Relaxed structures: R-3m B(01-12) on P-3m1 CaZn2As2(0001)

3 cells of B(01-12) on 5 of CaZn2As2(0001), with [20-2-1] along [1-100]; the film is strained by +2.4% and −2.4% in the plane and +0.1% along its normal. The learned potential PET-MAD placed the film on the substrate, for up to three pairs of terminations. DFT then relaxed up to 6 Å on each side of the interface, with the rest of the substrate held and the rest of the film rigid, and the same atoms of each slab alone.

The interface (As40B180Ca20Zn40), relaxed in r2SCAN+rVV10:
280
Lattice="0 7.1596 0 -10.3339 -3.5798 0 0 0 57.6" pbc="T T F"
Zn -8.267 -2.385 6.841
Zn -6.2 1.195 6.841
Zn -2.067 1.195 6.841
Zn -4.133 4.774 6.841
Zn 0 4.774 6.841
As -6.203 -1.193 7.215
As -8.27 2.387 7.215
As -4.136 2.387 7.215
As -0.003 2.387 7.215
As -2.07 5.967 7.215
Ca -10.332 -3.575 9.154
Ca -8.265 0.005 9.154
Ca -4.131 0.005 9.154
Ca -6.198 3.585 9.154
Ca -2.064 3.585 9.154
As -8.267 -2.386 10.955
As -6.2 1.194 10.955
As -2.067 1.194 10.955
As -4.134 4.773 10.955
As 0 4.773 10.955
Zn -6.2 -1.193 11.722
Zn -8.267 2.386 11.722
Zn -4.134 2.386 11.722
Zn 0 2.386 11.722
Zn -2.067 5.966 11.722
Zn -8.267 -2.387 13.537
Zn -6.2 1.193 13.537
Zn -2.067 1.193 13.537
Zn -4.134 4.773 13.537
Zn 0 4.773 13.537
As -6.2 -1.193 14.309
As -8.267 2.386 14.309
As -4.134 2.386 14.309
As 0 2.386 14.309
As -2.067 5.966 14.309
Ca -8.267 0 16.111
Ca -4.134 0 16.111
Ca 0 0 16.111
Ca -6.2 3.58 16.111
Ca -2.067 3.58 16.111
As -8.267 -2.387 17.913
As -6.2 1.193 17.913
As -2.067 1.193 17.913
As -4.134 4.773 17.913
As 0 4.773 17.913
Zn -6.2 -1.193 18.685
Zn -8.267 2.386 18.685
Zn -4.134 2.386 18.685
Zn 0 2.386 18.685
Zn -2.067 5.966 18.685
Zn -8.267 -2.387 20.5
Zn -6.2 1.193 20.5
Zn -2.067 1.193 20.5
Zn -4.134 4.773 20.5
Zn 0 4.773 20.5
As -6.2 -1.193 21.272
As -8.267 2.386 21.272
As -4.134 2.386 21.272
As 0 2.386 21.272
As -2.067 5.966 21.272
Ca -8.267 0 23.074
Ca -4.134 0 23.074
Ca 0 0 23.074
Ca -6.2 3.58 23.074
Ca -2.067 3.58 23.074
As -8.267 -2.387 24.876
As -6.2 1.193 24.876
As -2.067 1.193 24.876
As -4.134 4.773 24.876
As 0 4.773 24.876
Zn -6.2 -1.193 25.648
Zn -8.267 2.386 25.648
Zn -4.134 2.386 25.648
Zn 0 2.386 25.648
Zn -2.067 5.966 25.648
Zn -8.267 -2.387 27.463
Zn -6.2 1.193 27.463
Zn -2.067 1.193 27.463
Zn -4.134 4.773 27.463
Zn 0 4.773 27.463
As -6.175 -1.216 28.216
As -8.232 2.435 28.188
As -0.028 2.396 28.191
As -4.113 2.377 28.305
As -2.106 5.941 28.274
Ca -8.24 0.101 29.751
Ca -0.032 7.116 29.885
Ca -4.278 -0.063 30.193
Ca -6.042 3.53 30.212
Ca -1.99 3.562 30.208
As -8.25 -2.201 31.111
As -9.9 1.116 31.829
As -2.244 1.071 31.85
Zn -10.251 -2.026 32.506
Zn -8.664 3.056 32.499
As -4.464 4.898 32.504
As -5.955 1.013 32.776
Zn -1.108 6.212 32.869
Zn -7.449 -0.825 32.973
Zn -2.86 3.306 33.328
B -2.847 0.611 33.844
B -9.812 0.528 33.876
B -6.025 4.148 33.91
B -3.452 -1.054 34.12
B -4.559 0.304 34.208
B -6.505 2.469 34.198
B -7.791 3.65 34.185
B -10.163 -1.138 34.273
B -1.113 3.654 34.325
B -7.25 -1.981 34.886
B -8.639 -0.511 34.892
B -1.806 -0.546 34.879
B -0.455 5.184 34.949
B -3.815 1.731 34.973
B -5.055 3.103 35.012
B -9.009 1.243 35.288
B -2.128 1.209 35.345
B -4.553 -1.031 35.449
B -7.835 2.406 35.408
B -5.557 4.847 35.402
B -1.014 2.399 35.514
B -9.667 -1.513 35.92
B -4.852 0.65 35.943
B -8.242 4.103 35.861
B -2.892 5.688 35.889
B -6.181 2.105 35.956
B -1.389 4.109 35.992
B -6.783 -2.312 36.597
B -8.978 0.018 36.56
B -2.134 -0.012 36.574
B -10.205 1.264 36.595
B -3.314 1.278 36.606
B -5.555 3.614 36.628
B -3.817 -0.411 36.939
B -7.217 3.129 36.947
B -0.306 3.112 36.98
B -9.607 -2.973 37.348
B -6.165 0.624 37.377
B -2.729 4.207 37.358
B -6.624 -1.088 37.736
B -0.954 0.146 37.735
B -7.837 0.173 37.744
B -10.051 2.483 37.737
B -3.163 2.495 37.748
B -4.392 3.752 37.77
B -5.111 -0.394 38.394
B -7.158 1.673 38.404
B -0.263 1.662 38.391
B -8.549 3.187 38.387
B -1.665 3.197 38.399
B -3.711 5.253 38.403
B -8.91 -2.262 38.841
B -5.465 1.318 38.841
B -2.021 4.898 38.841
B -7.805 -1.046 38.995
B -4.36 2.534 38.995
B -0.915 6.114 38.995
B -6.121 -1.402 39.44
B -8.167 0.666 39.438
B -1.277 0.666 39.438
B -9.565 2.178 39.44
B -2.676 2.178 39.44
B -4.722 4.246 39.438
B -10.095 -2.215 40.103
B -5.437 0.103 40.084
B -6.65 1.365 40.103
B -8.882 3.683 40.084
B -1.992 3.683 40.084
B -3.205 4.945 40.103
B -7.105 -0.352 40.472
B -3.66 3.228 40.472
B -0.215 6.808 40.472
B -9.513 0.72 40.877
B -2.624 0.72 40.877
B -6.069 4.3 40.877
B -9.97 -0.993 41.247
B -3.081 -0.993 41.247
B -6.526 2.586 41.247
B -4.289 0.263 41.259
B -7.733 3.843 41.259
B -0.844 3.843 41.259
B -7.055 -1.811 41.908
B -8.455 -0.297 41.908
B -1.566 -0.297 41.908
B -3.61 1.769 41.908
B -5.011 3.283 41.908
B -0.166 5.349 41.908
B -8.814 1.417 42.354
B -1.925 1.417 42.354
B -5.37 4.997 42.354
B -4.265 -0.946 42.509
B -7.71 2.633 42.509
B -0.82 2.633 42.509
B -9.47 -1.303 42.953
B -4.627 0.765 42.952
B -6.025 2.277 42.953
B -8.071 4.345 42.952
B -1.182 4.345 42.952
B -2.581 5.857 42.953
B -6.555 -2.116 43.617
B -8.786 0.202 43.598
B -1.897 0.202 43.598
B -9.999 1.464 43.617
B -3.11 1.464 43.617
B -5.342 3.782 43.598
B -3.565 -0.253 43.985
B -7.01 3.327 43.985
B -0.12 3.327 43.985
B -9.418 -2.761 44.391
B -5.973 0.819 44.391
B -2.529 4.399 44.391
B -6.43 -0.894 44.761
B -7.638 0.362 44.772
B -0.749 0.362 44.772
B -9.875 2.685 44.761
B -2.986 2.685 44.761
B -4.193 3.942 44.772
B -4.915 -0.198 45.422
B -6.96 1.868 45.422
B -0.07 1.868 45.422
B -8.36 3.382 45.422
B -1.471 3.382 45.422
B -3.515 5.448 45.422
B -8.719 -2.064 45.868
B -5.274 1.516 45.868
B -1.83 5.096 45.868
B -7.614 -0.848 46.022
B -4.17 2.732 46.022
B -0.725 6.312 46.022
B -5.93 -1.204 46.467
B -7.976 0.864 46.465
B -1.087 0.864 46.465
B -9.375 2.376 46.467
B -2.485 2.376 46.467
B -4.531 4.444 46.465
B -9.895 -1.996 47.113
B -5.229 0.314 47.1
B -6.45 1.584 47.113
B -8.674 3.894 47.1
B -1.784 3.894 47.1
B -3.006 5.164 47.113
B -6.894 -0.119 47.503
B -3.449 3.461 47.503
B -0.005 7.04 47.503
B -9.297 0.932 47.872
B -2.408 0.932 47.872
B -5.853 4.511 47.872
B -9.742 -0.764 48.251
B -2.853 -0.764 48.251
B -4.069 0.487 48.267
B -6.298 2.816 48.251
B -7.513 4.067 48.267
B -0.624 4.067 48.267
B -6.844 -1.582 48.888
B -8.209 -0.081 48.88
B -1.32 -0.081 48.88
B -10.289 1.998 48.888
B -3.399 1.998 48.888
B -4.764 3.498 48.88
B -8.592 1.636 49.368
B -1.703 1.636 49.368
B -5.148 5.216 49.368
B -4.077 -0.751 49.488
B -7.521 2.829 49.488
B -0.632 2.829 49.488
B -7.983 -2.542 49.933
B -9.192 -1.22 49.932
B -4.538 1.038 49.933
B -5.748 2.36 49.932
B -1.094 4.618 49.933
B -2.303 5.94 49.932
B -6.405 -2.077 50.48
B -8.699 0.356 50.475
B -1.81 0.356 50.475
B -9.85 1.503 50.48
B -2.961 1.503 50.48
B -5.255 3.936 50.475
B -10.235 -0.026 50.832
B -3.346 -0.026 50.832
B -6.79 3.554 50.832

The strained slab of R-3m B(01-12) alone (B180), relaxed in r2SCAN+rVV10:
180
Lattice="0 7.1596 0 -10.3339 -3.5798 0 0 0 30.24" pbc="T T F"
B -9.692 0.568 6.705
B -2.803 0.568 6.705
B -6.247 4.148 6.705
B -10.073 -0.941 7.028
B -3.184 -0.941 7.028
B -4.32 0.19 7.028
B -6.629 2.639 7.028
B -7.764 3.77 7.028
B -0.875 3.77 7.028
B -7.271 -1.815 7.613
B -8.501 -0.481 7.611
B -1.612 -0.481 7.611
B -3.826 1.765 7.613
B -5.056 3.099 7.611
B -0.382 5.345 7.613
B -8.958 1.308 8.046
B -2.068 1.308 8.046
B -5.513 4.888 8.046
B -4.439 -1.084 8.157
B -7.884 2.496 8.157
B -0.995 2.496 8.157
B -9.638 -1.452 8.64
B -4.819 0.632 8.637
B -6.194 2.128 8.64
B -8.264 4.212 8.637
B -1.375 4.212 8.637
B -2.749 5.708 8.64
B -6.737 -2.271 9.292
B -8.975 0.067 9.279
B -2.085 0.067 9.279
B -10.182 1.309 9.292
B -3.293 1.309 9.292
B -5.53 3.647 9.279
B -3.745 -0.382 9.658
B -7.19 3.198 9.658
B -0.3 3.198 9.658
B -9.586 -2.913 10.052
B -6.141 0.667 10.052
B -2.696 4.247 10.052
B -6.589 -1.042 10.428
B -7.813 0.216 10.44
B -0.924 0.216 10.44
B -10.033 2.538 10.428
B -3.144 2.538 10.428
B -4.369 3.796 10.44
B -5.082 -0.333 11.079
B -7.125 1.722 11.083
B -0.235 1.722 11.083
B -8.527 3.247 11.079
B -1.637 3.247 11.079
B -3.68 5.301 11.083
B -8.882 -2.209 11.529
B -5.437 1.371 11.529
B -1.993 4.951 11.529
B -7.777 -0.992 11.683
B -4.332 2.587 11.683
B -0.888 6.167 11.683
B -6.093 -1.349 12.128
B -8.139 0.719 12.126
B -1.25 0.719 12.126
B -9.538 2.231 12.128
B -2.648 2.231 12.128
B -4.694 4.299 12.126
B -10.067 -2.161 12.791
B -5.409 0.156 12.773
B -6.622 1.418 12.791
B -8.854 3.736 12.773
B -1.965 3.736 12.773
B -3.178 4.998 12.791
B -7.077 -0.299 13.16
B -3.632 3.281 13.16
B -0.188 6.861 13.16
B -9.486 0.773 13.566
B -2.596 0.773 13.566
B -6.041 4.353 13.566
B -9.943 -0.94 13.936
B -3.053 -0.94 13.936
B -4.261 0.317 13.947
B -6.498 2.64 13.936
B -7.706 3.896 13.947
B -0.816 3.896 13.947
B -7.027 -1.758 14.596
B -8.428 -0.244 14.597
B -1.538 -0.244 14.597
B -3.583 1.822 14.596
B -4.983 3.336 14.597
B -0.138 5.402 14.596
B -8.787 1.47 15.043
B -1.897 1.47 15.043
B -5.342 5.05 15.043
B -4.237 -0.893 15.197
B -7.682 2.687 15.197
B -0.792 2.687 15.197
B -8.044 -2.761 15.64
B -9.442 -1.25 15.642
B -4.599 0.818 15.64
B -5.998 2.33 15.642
B -1.154 4.398 15.64
B -2.553 5.91 15.642
B -6.527 -2.062 16.305
B -8.759 0.255 16.286
B -1.869 0.255 16.286
B -9.972 1.517 16.305
B -3.082 1.517 16.305
B -5.314 3.835 16.286
B -3.537 -0.2 16.673
B -6.982 3.38 16.673
B -0.092 3.38 16.673
B -9.39 -2.708 17.079
B -5.946 0.872 17.079
B -2.501 4.452 17.079
B -6.403 -0.841 17.449
B -9.847 2.739 17.449
B -2.958 2.739 17.449
B -7.61 0.416 17.46
B -0.721 0.416 17.46
B -4.166 3.995 17.46
B -4.888 -0.144 18.11
B -6.932 1.921 18.11
B -0.043 1.921 18.11
B -8.332 3.435 18.11
B -1.443 3.435 18.11
B -3.487 5.501 18.11
B -8.691 -2.01 18.556
B -5.247 1.569 18.556
B -1.802 5.149 18.556
B -7.587 -0.794 18.71
B -4.142 2.786 18.71
B -0.697 6.365 18.71
B -5.902 -1.151 19.155
B -7.948 0.917 19.153
B -1.059 0.917 19.153
B -9.347 2.429 19.155
B -2.458 2.429 19.155
B -4.504 4.497 19.153
B -9.867 -1.942 19.801
B -5.201 0.367 19.788
B -6.422 1.637 19.801
B -8.646 3.947 19.788
B -1.757 3.947 19.788
B -2.978 5.217 19.801
B -6.866 -0.066 20.191
B -10.311 3.514 20.191
B -3.422 3.514 20.191
B -9.269 0.985 20.56
B -2.38 0.985 20.56
B -5.825 4.565 20.56
B -9.715 -0.711 20.939
B -2.825 -0.711 20.939
B -6.27 2.869 20.939
B -4.041 0.541 20.955
B -7.486 4.12 20.955
B -0.597 4.12 20.955
B -6.816 -1.529 21.576
B -8.181 -0.028 21.568
B -1.292 -0.028 21.568
B -10.261 2.051 21.576
B -3.372 2.051 21.576
B -4.736 3.552 21.568
B -8.565 1.689 22.056
B -1.675 1.689 22.056
B -5.12 5.269 22.056
B -4.049 -0.697 22.176
B -7.494 2.882 22.176
B -0.604 2.882 22.176
B -7.955 -2.488 22.621
B -9.165 -1.167 22.62
B -4.511 1.091 22.621
B -5.72 2.413 22.62
B -1.066 4.671 22.621
B -2.275 5.993 22.62
B -6.378 -2.024 23.168
B -8.672 0.409 23.163
B -1.782 0.409 23.163
B -9.822 1.556 23.168
B -2.933 1.556 23.168
B -5.227 3.989 23.163
B -10.207 0.027 23.52
B -3.318 0.027 23.52
B -6.763 3.607 23.52
